Relaxed point defects in Ga2O3 (R-3c)

Each is one defect in a periodic cell, named by the atoms that it adds and removes. Nearby atoms may have rearranged, and its site needn't be the most stable one. Unless it was free, the lattice is the bulk crystal's, which may come from another functional.

O in place of one Ga atom (Ga31O49, charge -5), loosely relaxed in r2SCAN:
80
Lattice="-4.9846 -8.6336 0 -9.9692 0 0 -4.9846 -2.8779 -8.9609" pbc="T T T"
Ga -14.979 -8.633 -8.672
Ga -9.961 -8.671 -8.638
Ga -7.486 -4.302 -8.622
Ga -12.492 -4.23 -8.436
O -11.258 -2.701 -8.409
O -11.731 -8.707 -7.888
O -6.573 -5.824 -7.867
O -14.372 -4.473 -7.89
O -8.99 -10.113 -7.798
O -13.995 -10.041 -7.794
O -16.696 -8.796 -7.796
O -14.216 -7.092 -7.813
O -9.234 -7.097 -7.801
O -11.472 -5.787 -7.813
O -9.213 -4.492 -7.808
O -6.734 -2.744 -7.81
Ga -12.467 -7.183 -6.963
Ga -7.509 -7.237 -6.977
Ga -10.077 -2.946 -6.977
O -12.493 -3.483 -6.67
Ga -5.038 -2.835 -6.682
Ga -14.992 -5.787 -6.47
Ga -12.599 -10.047 -6.434
Ga -17.568 -10.171 -6.294
Ga -9.962 -5.795 -6.323
O -10.95 -10.061 -5.705
O -5.781 -4.292 -5.678
O -15.751 -10.213 -5.597
O -13.295 -8.475 -5.586
O -8.269 -8.464 -5.574
O -15.951 -7.224 -5.593
O -10.972 -7.236 -5.56
O -13.271 -5.89 -5.577
O -8.191 -5.85 -5.571
O -8.475 -2.869 -5.572
O -10.58 -4.246 -5.48
O -3.849 -2.391 -5.163
Ga -12.83 -4.04 -4.875
Ga -9.978 -8.899 -4.652
Ga -14.992 -8.647 -4.738
Ga -7.356 -4.213 -4.705
Ga -7.536 -7.166 -4.181
Ga -12.448 -7.14 -4.168
Ga -9.988 -2.94 -4.172
O -9.209 -7.249 -3.358
O -11.746 -2.974 -3.384
O -11.559 -8.618 -3.306
O -6.529 -8.62 -3.348
O -14.216 -7.339 -3.336
O -11.687 -5.641 -3.323
O -6.721 -5.648 -3.335
O -3.936 -4.413 -3.299
O -9.021 -4.317 -3.284
O -6.856 -3.055 -3.278
O -9.258 -1.328 -3.34
O -4.273 -1.097 -3.123
Ga -9.977 -5.751 -2.562
Ga -4.99 -5.726 -2.551
Ga -7.469 -1.483 -2.496
Ga -2.574 -1.445 -2.534
Ga -12.488 -4.349 -2.013
Ga -14.97 -8.641 -1.927
Ga -7.489 -4.274 -1.92
Ga -10.022 -8.629 -1.806
O -10.709 -6.946 -1.202
O -5.998 -1.547 -1.159
O -13.259 -8.766 -1.089
O -5.751 -7.079 -1.1
O -13.434 -5.785 -1.054
O -8.444 -5.734 -1.08
O -5.733 -4.481 -1.091
O -10.765 -4.408 -1.097
O -3.262 -2.766 -1.094
O -11.01 -1.432 -1.143
O -8.257 -8.722 -0.996
O -8.274 -2.755 -1.039
Ga -12.439 -7.207 -0.268
Ga -10.005 -2.851 -0.293
Ga -5.005 -2.89 -0.281
Ga -7.474 -7.172 -0.24

O in place of one Ga atom (Ga31O49, charge +2, atomic moments summing to 2.6 μB), loosely relaxed in r2SCAN:
80
Lattice="-4.9846 -8.6336 0 -9.9692 0 0 -4.9846 -2.8779 -8.9609" pbc="T T T"
Ga -7.469 -4.316 -8.653
Ga -14.938 -8.643 -8.645
Ga -9.953 -8.629 -8.643
Ga -12.429 -4.3 -8.636
O -8.967 -10.063 -7.893
O -16.681 -8.751 -7.857
O -9.207 -7.06 -7.853
O -6.493 -5.764 -7.858
O -14.177 -4.462 -7.886
O -6.705 -2.753 -7.852
O -11.663 -2.731 -7.883
O -13.969 -10.091 -7.823
O -11.677 -8.768 -7.812
O -14.161 -7.063 -7.845
O -11.472 -5.756 -7.836
O -9.204 -4.457 -7.848
Ga -12.435 -7.195 -6.991
Ga -7.475 -7.195 -7.012
Ga -9.971 -2.905 -7.016
Ga -4.938 -2.882 -6.999
Ga -14.912 -5.812 -6.464
Ga -17.411 -10.059 -6.45
Ga -12.544 -10.088 -6.434
Ga -9.965 -5.767 -6.44
O -10.732 -10.088 -5.797
O -5.851 -4.245 -5.798
O -13.394 -2.882 -5.745
O -15.682 -10.213 -5.594
O -13.22 -8.484 -5.605
O -8.233 -8.507 -5.611
O -15.929 -7.203 -5.613
O -10.96 -7.174 -5.58
O -8.243 -5.922 -5.611
O -13.231 -5.835 -5.557
O -10.684 -4.186 -5.601
O -8.423 -2.897 -5.551
Ga -12.444 -4.228 -4.862
Ga -14.948 -8.631 -4.785
Ga -9.976 -8.638 -4.787
Ga -7.496 -4.39 -4.8
Ga -12.471 -7.165 -4.176
Ga -7.473 -7.233 -4.204
Ga -9.958 -2.87 -4.183
O -5.17 -3.11 -3.771
O -11.476 -8.637 -3.384
O -6.466 -8.644 -3.364
O -14.202 -7.309 -3.357
O -9.211 -7.308 -3.359
O -6.755 -5.647 -3.362
O -11.78 -5.545 -3.358
O -4.374 -4.195 -3.39
O -6.547 -3.113 -3.36
O -11.757 -3.027 -3.384
O -9.172 -1.322 -3.355
O -8.944 -4.304 -3.34
O -4.143 -1.092 -3.349
Ga -5.074 -5.841 -2.462
Ga -9.993 -5.745 -2.545
Ga -7.465 -1.364 -2.468
Ga -2.449 -1.445 -2.518
Ga -14.944 -8.657 -1.953
Ga -9.962 -8.595 -1.896
Ga -7.519 -4.401 -1.861
Ga -12.374 -4.302 -1.874
O -13.456 -5.71 -1.185
O -8.178 -2.754 -1.174
O -3.261 -2.764 -1.165
O -13.209 -8.757 -1.123
O -8.223 -8.783 -1.102
O -5.739 -7.093 -1.108
O -10.748 -7.034 -1.145
O -8.464 -5.814 -1.074
O -5.775 -4.476 -1.088
O -10.66 -4.432 -1.114
O -10.944 -1.462 -1.14
O -5.946 -1.444 -1.147
Ga -12.481 -7.171 -0.309
Ga -7.457 -7.246 -0.268
Ga -4.981 -2.89 -0.297
Ga -9.913 -2.848 -0.306

O in place of one Ga atom (Ga31O49, charge -2, atomic moments summing to 0.9 μB), loosely relaxed in r2SCAN:
80
Lattice="-4.9846 -8.6336 0 -9.9692 0 0 -4.9846 -2.8779 -8.9609" pbc="T T T"
Ga -14.943 -8.627 -8.686
Ga -12.477 -4.314 -8.668
Ga -7.464 -4.288 -8.66
Ga -9.96 -8.648 -8.627
O -8.975 -10.08 -7.859
O -16.675 -8.75 -7.858
O -11.725 -8.727 -7.891
O -9.21 -7.059 -7.855
O -11.47 -5.751 -7.855
O -6.514 -5.787 -7.911
O -9.208 -4.456 -7.862
O -14.203 -4.434 -7.852
O -11.656 -2.744 -7.91
O -13.983 -10.058 -7.84
O -14.196 -7.07 -7.833
O -6.712 -2.735 -7.844
Ga -12.446 -7.181 -7.019
Ga -7.478 -7.184 -7.017
Ga -9.956 -2.891 -7.027
Ga -4.983 -2.882 -6.785
Ga -17.426 -10.053 -6.461
Ga -14.95 -5.774 -6.452
Ga -12.476 -10.059 -6.442
Ga -9.95 -5.77 -6.426
O -10.779 -10.133 -5.717
O -5.775 -4.281 -5.724
O -13.33 -2.87 -5.731
O -15.699 -10.199 -5.615
O -13.235 -8.489 -5.611
O -8.23 -8.488 -5.627
O -15.934 -7.206 -5.621
O -10.935 -7.212 -5.607
O -13.202 -5.881 -5.617
O -8.208 -5.854 -5.616
O -10.722 -4.193 -5.629
O -8.472 -2.876 -5.622
Ga -12.488 -4.252 -4.853
Ga -9.967 -8.773 -4.767
Ga -14.964 -8.627 -4.777
Ga -7.358 -4.241 -4.775
Ga -12.443 -7.182 -4.212
Ga -7.514 -7.171 -4.209
Ga -9.962 -2.893 -4.2
O -11.499 -8.619 -3.375
O -6.49 -8.603 -3.373
O -14.187 -7.311 -3.368
O -9.226 -7.247 -3.381
O -11.74 -5.604 -3.366
O -6.715 -5.637 -3.363
O -3.965 -4.431 -3.372
O -9.063 -4.339 -3.37
O -4.755 -3.236 -3.354
O -11.726 -3.01 -3.38
O -9.236 -1.299 -3.373
O -6.951 -3.045 -3.327
O -4.165 -1.089 -3.317
Ga -9.993 -5.75 -2.555
Ga -7.462 -1.437 -2.568
Ga -2.508 -1.427 -2.573
Ga -5.041 -5.826 -2.474
Ga -14.951 -8.661 -1.958
Ga -9.944 -8.62 -1.967
Ga -7.512 -4.294 -1.97
Ga -12.424 -4.324 -1.921
O -13.217 -8.767 -1.147
O -8.224 -8.744 -1.077
O -10.731 -7.058 -1.14
O -5.73 -7.096 -1.114
O -13.434 -5.759 -1.117
O -8.453 -5.752 -1.117
O -5.746 -4.481 -1.12
O -10.711 -4.444 -1.116
O -3.241 -2.758 -1.142
O -8.257 -2.747 -1.081
O -10.963 -1.446 -1.149
O -5.971 -1.44 -1.14
Ga -4.986 -2.882 -0.357
Ga -12.467 -7.211 -0.299
Ga -7.467 -7.191 -0.277
Ga -9.974 -2.852 -0.277

O in place of one Ga atom (Ga31O49, charge -4, atomic moments summing to 0.9 μB), loosely relaxed in r2SCAN:
80
Lattice="-4.9846 -8.6336 0 -9.9692 0 0 -4.9846 -2.8779 -8.9609" pbc="T T T"
Ga -14.978 -8.635 -8.662
Ga -9.964 -8.67 -8.63
Ga -7.486 -4.305 -8.636
Ga -12.536 -4.249 -8.494
O -11.334 -2.747 -8.292
O -11.736 -8.709 -7.877
O -6.569 -5.825 -7.878
O -14.369 -4.474 -7.893
O -8.992 -10.114 -7.776
O -13.99 -10.044 -7.8
O -16.699 -8.798 -7.788
O -14.219 -7.088 -7.811
O -9.246 -7.082 -7.801
O -11.495 -5.743 -7.806
O -9.209 -4.484 -7.803
O -6.744 -2.739 -7.818
Ga -12.47 -7.174 -6.976
Ga -7.514 -7.22 -6.983
Ga -10.005 -2.912 -6.98
Ga -5.048 -2.856 -6.72
O -12.617 -3.4 -6.594
Ga -14.994 -5.789 -6.459
Ga -12.554 -10.039 -6.432
Ga -17.542 -10.102 -6.302
Ga -9.96 -5.772 -6.343
O -10.89 -10.073 -5.697
O -5.793 -4.288 -5.695
O -15.747 -10.209 -5.592
O -13.281 -8.478 -5.581
O -8.278 -8.466 -5.575
O -15.957 -7.222 -5.591
O -10.969 -7.219 -5.568
O -13.261 -5.89 -5.58
O -8.202 -5.852 -5.568
O -8.477 -2.864 -5.579
O -10.641 -4.229 -5.498
O -3.782 -2.524 -5.173
Ga -12.675 -4.166 -4.787
Ga -10.015 -8.79 -4.681
Ga -14.989 -8.643 -4.736
Ga -7.355 -4.218 -4.706
Ga -12.47 -7.151 -4.164
Ga -7.532 -7.167 -4.171
Ga -9.976 -2.925 -4.163
O -9.227 -7.255 -3.355
O -11.719 -2.985 -3.356
O -11.551 -8.612 -3.321
O -6.526 -8.619 -3.348
O -14.219 -7.339 -3.331
O -11.692 -5.636 -3.342
O -6.725 -5.647 -3.331
O -3.928 -4.423 -3.28
O -9.03 -4.324 -3.298
O -6.853 -3.057 -3.283
O -9.247 -1.32 -3.338
O -4.25 -1.126 -3.231
Ga -9.988 -5.746 -2.536
Ga -4.995 -5.725 -2.541
Ga -7.461 -1.482 -2.513
Ga -2.571 -1.448 -2.549
Ga -12.509 -4.345 -1.97
Ga -14.972 -8.642 -1.922
Ga -9.993 -8.639 -1.886
Ga -7.492 -4.277 -1.926
O -10.716 -6.994 -1.173
O -5.984 -1.512 -1.176
O -13.254 -8.77 -1.083
O -5.751 -7.077 -1.095
O -8.455 -5.737 -1.083
O -5.743 -4.473 -1.081
O -10.77 -4.433 -1.095
O -3.272 -2.751 -1.096
O -11.008 -1.437 -1.141
O -8.259 -8.733 -1.029
O -13.438 -5.789 -1.033
O -8.273 -2.751 -1.041
Ga -12.441 -7.216 -0.259
Ga -7.48 -7.179 -0.255
Ga -10.013 -2.863 -0.297
Ga -5.017 -2.874 -0.291

Ga in place of one O atom (Ga33O47, charge +1), loosely relaxed in r2SCAN:
80
Lattice="-4.9846 -8.6336 0 -9.9692 0 0 -4.9846 -2.8779 -8.9609" pbc="T T T"
Ga -12.409 -4.406 -8.85
Ga -10.031 -8.559 -8.722
Ga -7.485 -4.306 -8.716
Ga -14.979 -8.643 -8.644
O -9.094 -10 -8.021
O -13.991 -10.07 -7.859
O -14.215 -7.024 -7.864
O -9.197 -7.027 -7.864
O -9.188 -4.442 -7.886
O -11.641 -2.928 -7.905
O -6.793 -2.722 -7.89
O -11.734 -8.752 -7.849
O -16.729 -8.731 -7.82
O -11.487 -5.766 -7.85
O -6.429 -5.681 -7.847
O -14.043 -4.283 -7.683
Ga -5.116 -2.698 -7.142
Ga -12.47 -7.195 -7.007
Ga -7.456 -7.077 -7.035
Ga -9.91 -2.897 -7
Ga -12.481 -10.054 -6.443
Ga -14.932 -5.75 -6.39
Ga -9.937 -5.774 -6.436
Ga -12.809 -3.336 -6.355
Ga -17.464 -9.749 -6.318
O -15.653 -10.194 -5.617
O -10.687 -10.214 -5.634
O -13.213 -8.57 -5.583
O -8.295 -8.294 -5.579
O -15.937 -7.193 -5.61
O -10.942 -7.201 -5.609
O -13.27 -6.114 -5.554
O -8.178 -5.83 -5.632
O -10.525 -4.219 -5.571
O -5.659 -4.121 -5.6
O -8.401 -2.857 -5.607
Ga -14.951 -8.639 -4.777
Ga -9.986 -8.628 -4.773
Ga -7.465 -4.296 -4.794
Ga -12.431 -4.541 -4.598
Ga -12.483 -7.295 -4.189
Ga -7.481 -7.162 -4.166
Ga -9.962 -2.903 -4.189
Ga -5.039 -2.929 -4.12
O -4.184 -1.372 -3.477
O -11.455 -8.676 -3.379
O -6.513 -8.652 -3.395
O -6.711 -5.607 -3.378
O -6.755 -3.02 -3.368
O -9.23 -1.331 -3.357
O -14.205 -7.37 -3.338
O -9.224 -7.335 -3.331
O -11.718 -5.717 -3.324
O -8.98 -4.333 -3.332
O -4.036 -4.334 -3.302
O -11.656 -3.047 -3.279
Ga -2.483 -1.46 -2.571
Ga -7.503 -1.445 -2.599
Ga -9.966 -5.771 -2.517
Ga -4.994 -5.798 -2.531
Ga -14.964 -8.64 -1.955
Ga -7.493 -4.339 -1.957
Ga -9.983 -8.624 -1.939
Ga -12.479 -4.315 -1.89
O -13.204 -8.79 -1.152
O -8.24 -8.78 -1.171
O -5.804 -7.069 -1.184
O -5.941 -1.497 -1.215
O -10.764 -7.094 -1.082
O -8.487 -5.756 -1.121
O -13.459 -5.749 -1.143
O -10.751 -4.497 -1.098
O -5.765 -4.43 -1.12
O -8.269 -2.765 -1.124
O -3.234 -2.738 -1.122
O -10.919 -1.433 -1.085
Ga -12.517 -7.203 -0.286
Ga -7.514 -7.19 -0.33
Ga -10.003 -2.936 -0.334
Ga -4.961 -2.872 -0.295

Ga in place of one O atom (Ga33O47, charge +3), loosely relaxed in r2SCAN:
80
Lattice="-4.9846 -8.6336 0 -9.9692 0 0 -4.9846 -2.8779 -8.9609" pbc="T T T"
Ga -7.498 -4.304 -8.661
Ga -14.959 -8.61 -8.628
Ga -9.989 -8.622 -8.64
O -11.653 -2.876 -7.908
O -8.977 -10.084 -7.805
O -13.967 -10.023 -7.83
O -16.714 -8.769 -7.819
O -11.705 -8.753 -7.813
O -14.203 -7.001 -7.815
O -9.237 -7.038 -7.827
O -11.57 -5.661 -7.824
O -6.464 -5.707 -7.815
O -9.23 -4.443 -7.822
O -14.068 -4.316 -7.789
O -6.799 -2.721 -7.845
Ga -5.126 -2.808 -7.077
Ga -12.454 -7.181 -7.027
Ga -7.483 -7.154 -7.01
Ga -9.892 -2.837 -7.04
Ga -12.627 -3.862 -6.534
Ga -17.459 -9.952 -6.388
Ga -12.478 -10.022 -6.41
Ga -14.988 -5.774 -6.385
Ga -9.954 -5.76 -6.413
O -15.72 -10.216 -5.625
O -10.687 -10.224 -5.603
O -13.232 -8.452 -5.593
O -8.257 -8.456 -5.591
O -15.957 -7.194 -5.594
O -10.976 -7.167 -5.596
O -8.223 -5.874 -5.604
O -13.211 -5.748 -5.604
O -10.816 -4.232 -5.59
O -5.672 -4.128 -5.603
O -8.475 -2.862 -5.602
Ga -14.978 -8.619 -4.775
Ga -9.974 -8.614 -4.783
Ga -7.491 -4.315 -4.792
Ga -12.432 -4.394 -4.319
Ga -12.464 -7.231 -4.172
Ga -7.485 -7.177 -4.156
Ga -9.968 -2.866 -4.178
Ga -5.069 -2.878 -4.105
O -11.453 -8.652 -3.401
O -6.502 -8.629 -3.358
O -14.204 -7.288 -3.371
O -6.724 -5.601 -3.365
O -9.03 -4.334 -3.381
O -6.787 -3.021 -3.391
O -4.181 -1.352 -3.438
O -9.245 -1.279 -3.398
O -9.224 -7.333 -3.348
O -4.046 -4.265 -3.265
O -11.661 -3.013 -3.255
O -11.737 -5.712 -3.213
Ga -7.508 -1.422 -2.688
Ga -9.951 -5.772 -2.492
Ga -5.014 -5.766 -2.495
Ga -2.494 -1.419 -2.514
Ga -14.976 -8.618 -1.955
Ga -9.967 -8.621 -1.954
Ga -7.494 -4.33 -1.959
Ga -12.475 -4.315 -1.701
O -13.198 -8.742 -1.197
O -8.299 -2.752 -1.194
O -5.933 -1.497 -1.241
O -8.245 -8.768 -1.127
O -10.726 -7.09 -1.076
O -5.749 -7.063 -1.099
O -13.483 -5.759 -1.056
O -8.473 -5.739 -1.107
O -10.726 -4.47 -1.054
O -5.772 -4.431 -1.093
O -3.247 -2.722 -1.066
O -10.932 -1.416 -1.075
Ga -12.468 -7.195 -0.304
Ga -7.5 -7.18 -0.311
Ga -9.991 -2.887 -0.298
Ga -4.987 -2.878 -0.278
Ga -7.443 -1.487 -0.05

Ga in place of one O atom (Ga33O47, charge +5), loosely relaxed in r2SCAN:
80
Lattice="-4.9846 -8.6336 0 -9.9692 0 0 -4.9846 -2.8779 -8.9609" pbc="T T T"
Ga -7.53 -4.289 -8.654
Ga -14.921 -8.592 -8.647
Ga -9.98 -8.615 -8.641
O -16.697 -8.692 -7.906
O -11.625 -5.71 -7.865
O -8.932 -10.088 -7.775
O -13.964 -10.003 -7.81
O -11.681 -8.803 -7.821
O -14.193 -6.972 -7.799
O -9.235 -7.022 -7.827
O -6.455 -5.674 -7.822
O -9.283 -4.445 -7.777
O -6.814 -2.73 -7.833
O -14.008 -4.266 -7.72
O -11.736 -2.88 -7.698
Ga -12.459 -7.297 -7.057
Ga -5.13 -2.803 -7.105
Ga -7.469 -7.108 -7.02
Ga -9.888 -2.801 -7.03
Ga -12.364 -4.42 -6.72
Ga -17.35 -9.834 -6.554
Ga -12.47 -10.056 -6.392
Ga -15.018 -5.753 -6.375
Ga -9.893 -5.81 -6.379
O -15.765 -10.227 -5.615
O -10.663 -10.237 -5.607
O -13.228 -8.454 -5.598
O -8.235 -8.463 -5.622
O -15.954 -7.192 -5.609
O -10.997 -7.172 -5.618
O -8.196 -5.865 -5.596
O -13.236 -5.641 -5.55
O -5.647 -4.101 -5.595
O -8.509 -2.868 -5.583
O -10.908 -4.292 -5.514
Ga -14.988 -8.61 -4.776
Ga -9.945 -8.627 -4.801
Ga -7.49 -4.307 -4.773
Ga -7.479 -7.177 -4.154
Ga -12.394 -4.486 -4.211
Ga -12.455 -7.283 -4.15
Ga -9.975 -2.851 -4.143
Ga -5.101 -2.867 -4.063
O -11.433 -8.682 -3.412
O -6.506 -8.621 -3.359
O -14.208 -7.27 -3.395
O -9.223 -7.339 -3.363
O -6.732 -5.591 -3.365
O -9.045 -4.333 -3.385
O -6.809 -3.021 -3.38
O -4.174 -1.356 -3.448
O -9.257 -1.257 -3.409
O -4.039 -4.24 -3.267
O -11.689 -3.006 -3.281
O -11.736 -5.801 -3.144
Ga -7.524 -1.419 -2.731
Ga -9.935 -5.782 -2.494
Ga -5.025 -5.752 -2.509
Ga -2.5 -1.405 -2.515
Ga -15.006 -8.598 -1.969
Ga -9.963 -8.619 -1.962
Ga -7.501 -4.318 -1.946
Ga -12.482 -4.277 -1.64
O -13.211 -8.673 -1.234
O -8.332 -2.722 -1.212
O -5.953 -1.466 -1.21
O -8.252 -8.765 -1.119
O -5.739 -7.05 -1.091
O -13.511 -5.721 -1.061
O -8.473 -5.733 -1.099
O -10.72 -4.461 -1.075
O -5.783 -4.413 -1.088
O -3.262 -2.691 -1.051
O -10.932 -1.403 -1.074
O -10.711 -7.116 -1.036
Ga -12.474 -7.134 -0.389
Ga -7.49 -7.186 -0.317
Ga -10.014 -2.884 -0.314
Ga -5.007 -2.862 -0.288
Ga -7.517 -1.395 -0.146

Ga in place of one O atom (Ga33O47, charge -1), loosely relaxed in r2SCAN:
80
Lattice="-4.9846 -8.6336 0 -9.9692 0 0 -4.9846 -2.8779 -8.9609" pbc="T T T"
Ga -10.043 -8.542 -8.719
Ga -12.488 -4.407 -8.726
Ga -7.499 -4.317 -8.709
Ga -14.983 -8.661 -8.633
O -9.136 -9.982 -8.107
O -13.995 -10.11 -7.856
O -11.746 -8.766 -7.853
O -9.226 -7.018 -7.857
O -6.517 -5.732 -7.865
O -14.234 -4.594 -7.95
O -9.216 -4.436 -7.878
O -6.776 -2.739 -7.886
O -16.713 -8.721 -7.774
O -14.224 -7.126 -7.824
O -11.493 -5.786 -7.827
O -11.735 -2.91 -7.838
Ga -5.045 -2.776 -7.194
Ga -12.49 -7.22 -6.999
Ga -7.501 -7.076 -7.024
Ga -9.978 -2.913 -6.993
Ga -12.484 -10.085 -6.423
Ga -9.962 -5.775 -6.428
Ga -14.943 -5.736 -6.427
Ga -17.189 -9.642 -6.108
Ga -13.069 -2.982 -6.126
O -10.783 -10.179 -5.559
O -15.431 -10.125 -5.579
O -13.154 -8.54 -5.563
O -8.301 -8.239 -5.555
O -15.925 -7.193 -5.587
O -10.931 -7.202 -5.587
O -13.243 -6.056 -5.573
O -8.228 -5.832 -5.613
O -10.544 -4.214 -5.552
O -8.407 -2.883 -5.595
O -5.796 -4.267 -5.535
Ga -9.987 -8.659 -4.759
Ga -7.508 -4.319 -4.763
Ga -14.861 -8.552 -4.716
Ga -12.368 -4.489 -4.696
Ga -12.43 -7.249 -4.177
Ga -5.06 -2.957 -4.235
Ga -9.93 -2.856 -4.166
Ga -7.49 -7.149 -4.146
O -4.198 -1.376 -3.472
O -6.509 -8.65 -3.415
O -11.456 -8.642 -3.316
O -14.165 -7.34 -3.324
O -9.232 -7.322 -3.297
O -11.692 -5.672 -3.344
O -6.73 -5.626 -3.323
O -8.987 -4.327 -3.328
O -4.041 -4.312 -3.308
O -6.738 -3.02 -3.345
O -9.193 -1.299 -3.305
O -11.611 -3.014 -3.247
Ga -2.494 -1.448 -2.575
Ga -9.972 -5.753 -2.487
Ga -4.975 -5.768 -2.528
Ga -7.468 -1.455 -2.532
Ga -7.486 -4.343 -1.954
Ga -14.954 -8.645 -1.911
Ga -10 -8.608 -1.917
Ga -12.482 -4.292 -1.931
O -8.257 -8.774 -1.164
O -5.824 -7.068 -1.219
O -13.43 -5.728 -1.162
O -5.956 -1.465 -1.161
O -13.213 -8.791 -1.115
O -8.488 -5.763 -1.108
O -10.75 -4.482 -1.094
O -5.764 -4.429 -1.105
O -8.233 -2.793 -1.146
O -3.267 -2.732 -1.13
O -10.973 -1.428 -1.117
O -10.784 -7.079 -1.044
Ga -7.51 -7.201 -0.317
Ga -9.987 -2.914 -0.322
Ga -4.987 -2.854 -0.292
Ga -12.542 -7.199 -0.203

Ga in place of one O atom (Ga33O47, charge -3), loosely relaxed in r2SCAN:
80
Lattice="-4.9846 -8.6336 0 -9.9692 0 0 -4.9846 -2.8779 -8.9609" pbc="T T T"
Ga -14.953 -8.661 -8.697
Ga -9.98 -8.572 -8.714
Ga -7.458 -4.305 -8.716
Ga -12.475 -4.325 -8.638
O -9.048 -9.986 -8.044
O -14.233 -4.597 -7.975
O -11.577 -2.776 -8.012
O -13.964 -10.088 -7.87
O -11.726 -8.741 -7.922
O -14.209 -7.133 -7.875
O -9.199 -7.025 -7.881
O -6.517 -5.78 -7.928
O -9.183 -4.449 -7.897
O -6.727 -2.735 -7.885
O -16.664 -8.72 -7.812
O -11.482 -5.758 -7.822
Ga -4.995 -2.802 -7.092
Ga -12.479 -7.237 -7.046
Ga -7.469 -7.117 -7.025
Ga -9.95 -2.914 -7.033
Ga -12.497 -10.082 -6.45
Ga -9.922 -5.821 -6.474
Ga -14.955 -5.73 -6.468
Ga -17.264 -9.82 -6.356
O -15.483 -10.174 -5.629
O -10.859 -10.044 -5.649
O -13.214 -8.547 -5.606
O -8.272 -8.303 -5.613
O -15.92 -7.2 -5.618
O -10.938 -7.204 -5.62
O -13.252 -6.111 -5.635
O -8.221 -5.862 -5.633
O -10.488 -4.25 -5.613
O -5.88 -4.349 -5.625
O -8.416 -2.886 -5.613
Ga -13.342 -2.868 -5.547
Ga -12.257 -4.614 -4.937
Ga -9.972 -8.677 -4.773
Ga -14.919 -8.597 -4.772
Ga -7.503 -4.325 -4.79
Ga -12.46 -7.292 -4.209
Ga -7.5 -7.171 -4.2
Ga -9.954 -2.858 -4.198
Ga -4.986 -2.969 -4.05
O -6.499 -8.64 -3.412
O -14.187 -7.378 -3.358
O -9.227 -7.257 -3.369
O -11.69 -5.68 -3.427
O -8.975 -4.314 -3.369
O -11.506 -8.629 -3.318
O -6.745 -5.657 -3.321
O -6.732 -3.028 -3.339
O -9.187 -1.316 -3.34
O -4.082 -4.431 -3.158
O -11.558 -2.983 -3.194
O -4.274 -1.148 -3.235
Ga -2.507 -1.442 -2.601
Ga -5.008 -5.847 -2.512
Ga -9.973 -5.737 -2.547
Ga -7.465 -1.457 -2.514
Ga -14.948 -8.676 -1.954
Ga -12.5 -4.31 -2.018
Ga -7.474 -4.342 -1.96
Ga -9.97 -8.601 -1.902
O -5.769 -7.09 -1.198
O -8.222 -2.792 -1.16
O -3.26 -2.729 -1.154
O -13.227 -8.798 -1.123
O -8.219 -8.733 -1.109
O -10.75 -7.045 -1.131
O -13.383 -5.765 -1.132
O -8.466 -5.767 -1.138
O -10.743 -4.491 -1.143
O -5.777 -4.44 -1.066
O -5.979 -1.463 -1.139
O -10.96 -1.419 -1.119
Ga -9.973 -2.918 -0.362
Ga -12.502 -7.218 -0.265
Ga -7.469 -7.187 -0.309
Ga -4.978 -2.854 -0.323

Ga in place of one O atom (Ga33O47, charge +2, atomic moments summing to 0.9 μB), loosely relaxed in r2SCAN:
80
Lattice="-4.9846 -8.6336 0 -9.9692 0 0 -4.9846 -2.8779 -8.9609" pbc="T T T"
Ga -12.406 -4.411 -8.918
Ga -10.001 -8.602 -8.686
Ga -7.491 -4.31 -8.707
Ga -14.965 -8.625 -8.645
O -13.97 -10.045 -7.863
O -9.03 -10.046 -7.91
O -9.204 -7.039 -7.86
O -11.502 -5.75 -7.863
O -9.201 -4.448 -7.872
O -11.62 -2.91 -7.949
O -6.797 -2.728 -7.878
O -11.714 -8.758 -7.835
O -16.717 -8.736 -7.825
O -14.204 -7.011 -7.847
O -6.429 -5.682 -7.838
O -14.008 -4.29 -7.685
Ga -5.129 -2.763 -7.117
Ga -12.458 -7.188 -7.013
Ga -7.465 -7.089 -7.031
Ga -9.879 -2.868 -7.045
Ga -12.475 -10.041 -6.435
Ga -14.941 -5.761 -6.384
Ga -9.959 -5.76 -6.446
Ga -12.689 -3.457 -6.432
Ga -17.431 -9.79 -6.341
O -15.656 -10.181 -5.636
O -10.676 -10.225 -5.627
O -13.215 -8.525 -5.594
O -8.28 -8.347 -5.585
O -15.946 -7.187 -5.604
O -10.948 -7.184 -5.606
O -8.214 -5.839 -5.63
O -10.7 -4.191 -5.633
O -5.662 -4.122 -5.606
O -8.438 -2.865 -5.619
O -13.243 -5.998 -5.55
Ga -14.955 -8.622 -4.772
Ga -9.982 -8.62 -4.781
Ga -7.481 -4.306 -4.8
Ga -12.47 -4.494 -4.466
Ga -12.475 -7.275 -4.188
Ga -7.485 -7.17 -4.165
Ga -9.977 -2.886 -4.206
Ga -5.061 -2.903 -4.114
O -4.181 -1.367 -3.469
O -11.454 -8.673 -3.393
O -6.51 -8.648 -3.384
O -6.722 -5.607 -3.38
O -9.015 -4.334 -3.373
O -6.778 -3.027 -3.385
O -9.239 -1.317 -3.38
O -14.206 -7.344 -3.347
O -9.223 -7.34 -3.341
O -11.729 -5.72 -3.273
O -4.047 -4.309 -3.289
O -11.678 -3.052 -3.3
Ga -2.487 -1.454 -2.556
Ga -7.508 -1.439 -2.639
Ga -9.958 -5.776 -2.517
Ga -5.012 -5.792 -2.516
Ga -14.966 -8.641 -1.958
Ga -7.494 -4.339 -1.966
Ga -9.975 -8.629 -1.948
Ga -12.474 -4.328 -1.807
O -13.201 -8.787 -1.169
O -8.238 -8.782 -1.161
O -8.282 -2.768 -1.157
O -5.936 -1.512 -1.24
O -10.744 -7.093 -1.086
O -5.774 -7.077 -1.145
O -13.468 -5.767 -1.106
O -8.48 -5.75 -1.125
O -10.737 -4.489 -1.086
O -5.764 -4.448 -1.123
O -3.235 -2.741 -1.108
O -10.921 -1.437 -1.088
Ga -12.49 -7.215 -0.299
Ga -7.505 -7.187 -0.33
Ga -9.996 -2.925 -0.324
Ga -4.971 -2.895 -0.301
